Relaxed surfaces of SmCeN2 (R-3m)

Miller indices refer to the conventional cell with roughly a = 3.6 Å, c = 35.0 Å. A slab's termination, or an adsorbate's site, needn't be the most stable one. Unless it was free, the lattice is the bulk crystal's, which may come from another functional.

A (01-18) slab (10 Ce, 20 N and 10 Sm atoms, net moment 7.2 μB), relaxed in r2SCAN:
40
Lattice="3.5785 0 0 0 14.3214 0 0 0 25.7528" pbc="T T F"
Ce 1.789 1.773 7.814
Ce 1.789 5.441 7.835
N 0 7.115 7.923
Sm 1.789 8.983 7.931
N 0 10.744 7.949
Sm 1.789 12.472 7.912
N 0 0.03 7.985
N 0 3.574 7.97
N 1.789 1.796 10.206
N 1.789 5.356 10.244
Ce 0 3.607 10.328
N 1.789 8.949 10.3
N 1.789 12.548 10.284
Ce 0 14.311 10.336
Sm 0 7.185 10.369
Sm 0 10.72 10.375
N 0 3.57 12.849
N 0 0.007 12.876
Ce 1.789 1.812 12.872
Sm 1.789 5.399 12.878
N 0 7.168 12.876
Sm 1.789 8.937 12.875
N 0 10.766 12.904
Ce 1.789 12.523 12.881
Ce 0 0.025 15.417
Sm 0 3.616 15.378
Sm 0 7.151 15.384
Ce 0 10.728 15.424
N 1.789 1.788 15.469
N 1.789 5.387 15.453
N 1.789 8.979 15.509
N 1.789 12.54 15.547
Sm 1.789 1.864 17.841
N 0 3.592 17.804
Sm 1.789 5.353 17.822
N 0 7.22 17.83
N 0 10.762 17.782
N 0 14.306 17.768
Ce 1.789 8.895 17.918
Ce 1.789 12.563 17.939

A (0 1 -1 11) slab (20 Ce, 40 N and 20 Sm atoms, net moment 14.8 μB), relaxed in r2SCAN:
80
Lattice="7.1571 0 0 1.7893 16.3074 0 0 0 26.694" pbc="T T F"
N 7.157 13.22 8.054
Ce 1.711 14.571 8.119
Ce 5.447 14.571 8.119
N 7.158 16.112 8.449
N 3.578 16.141 8.466
Sm 3.569 1.664 8.794
Sm 7.167 1.663 8.794
N 1.791 3.333 9.074
N 5.366 3.339 9.088
Sm 3.58 5.059 9.297
Sm 7.156 5.059 9.296
N 1.783 6.858 9.656
N 5.374 6.859 9.654
Ce 3.579 8.606 9.718
Ce 7.156 8.6 9.706
Ce 7.157 12.172 10.105
N 1.817 10.335 10.157
N 5.34 10.333 10.157
Ce 3.578 12.135 10.26
N 1.803 13.957 10.431
N 5.354 13.958 10.431
Sm 3.579 15.749 10.896
Sm 7.157 15.772 10.932
N 3.585 1.206 11.118
N 7.151 1.207 11.118
Sm 1.789 2.938 11.476
Sm 5.368 2.943 11.474
N 3.579 4.758 11.636
N 7.156 4.757 11.636
Ce 1.789 6.487 11.961
Ce 5.368 6.483 11.966
N 3.579 8.278 12.078
N 7.157 8.285 12.064
Ce 1.774 10.05 12.468
Ce 5.383 10.05 12.468
N 3.578 11.812 12.633
N 7.157 11.793 12.713
Sm 1.776 13.585 13.016
Sm 5.381 13.585 13.016
N 7.157 15.336 13.342
N 3.579 15.34 13.352
Sm 3.566 0.784 13.678
Sm 7.17 0.784 13.678
N 1.789 2.577 13.981
N 5.368 2.557 14.061
Ce 3.564 4.32 14.226
Ce 7.172 4.32 14.226
N 1.79 6.085 14.63
N 5.368 6.092 14.616
Ce 3.578 7.886 14.728
Ce 7.157 7.883 14.733
N 1.79 9.612 15.058
N 5.367 9.611 15.058
Sm 3.578 11.426 15.22
Sm 7.157 11.432 15.218
N 1.795 13.163 15.576
N 5.362 13.163 15.576
Sm 3.579 14.905 15.762
Sm 7.157 14.928 15.798
N 3.592 0.411 16.263
N 7.143 0.412 16.263
Ce 5.368 2.234 16.434
N 3.606 4.037 16.537
N 7.129 4.034 16.537
Ce 1.789 2.198 16.589
Ce 1.79 5.77 16.988
Ce 5.367 5.764 16.976
N 3.572 7.511 17.04
N 7.164 7.512 17.038
Sm 1.791 9.311 17.398
Sm 5.367 9.311 17.397
N 3.58 11.03 17.606
N 7.156 11.036 17.62
Sm 1.779 12.706 17.9
Sm 5.378 12.706 17.9
N 7.158 14.535 18.228
N 3.578 14.565 18.245
N 1.789 1.149 18.64
Ce 1.868 16.105 18.576
Ce 5.289 16.105 18.575

A (01-15) slab (16 Ce, 32 N and 16 Sm atoms, net moment 12.2 μB), relaxed in r2SCAN:
64
Lattice="7.1571 0 0 1.7893 12.786 0 0 0 26.9199" pbc="T T F"
N 5.368 2.705 8.097
Ce 3.654 1.353 8.171
Ce 7.081 1.352 8.171
N 7.158 12.573 8.623
N 3.577 12.5 8.71
Sm 1.8 10.713 8.995
Sm 5.358 10.714 8.994
N 3.581 9.067 9.366
N 7.154 9.058 9.383
Sm 1.788 7.336 9.663
Sm 5.369 7.337 9.656
N 3.566 5.558 10.037
N 7.17 5.558 10.035
Ce 5.368 3.86 10.055
Ce 1.788 3.907 10.207
N 3.557 1.995 10.478
N 7.179 1.995 10.478
Ce 5.368 0.233 11.036
Ce 1.789 0.257 10.983
N 1.782 11.283 11.302
N 5.375 11.285 11.303
Sm 3.578 9.516 11.743
Sm 7.157 9.514 11.74
N 1.789 7.764 12.002
N 5.368 7.757 11.991
Sm 3.589 6.035 12.385
Sm 7.147 6.038 12.39
N 1.79 4.224 12.622
N 5.367 4.212 12.709
Ce 3.592 2.538 13.041
Ce 7.143 2.538 13.041
N 1.789 0.754 13.465
N 5.368 0.764 13.455
Ce 1.803 11.767 13.879
Ce 5.355 11.766 13.879
N 3.58 10.093 14.211
N 7.157 10.08 14.298
Sm 1.799 8.267 14.53
Sm 5.358 8.27 14.535
N 3.578 6.548 14.929
N 7.157 6.54 14.917
Sm 1.789 4.79 15.18
Sm 5.368 4.788 15.177
N 3.571 3.02 15.617
N 7.165 3.022 15.618
Ce 1.789 1.286 15.884
Ce 5.368 1.262 15.937
N 1.767 12.309 16.442
N 5.389 12.31 16.442
Ce 7.158 10.398 16.713
N 1.776 8.747 16.885
N 5.38 8.746 16.883
Ce 3.579 10.445 16.865
Sm 3.577 6.967 17.264
Sm 7.158 6.969 17.257
N 1.792 5.246 17.537
N 5.365 5.238 17.554
Sm 3.589 3.59 17.926
Sm 7.146 3.591 17.925
N 5.37 1.804 18.21
N 1.788 1.732 18.297
Ce 0.076 0.166 18.749
Ce 3.503 0.165 18.749
N 3.579 11.599 18.823
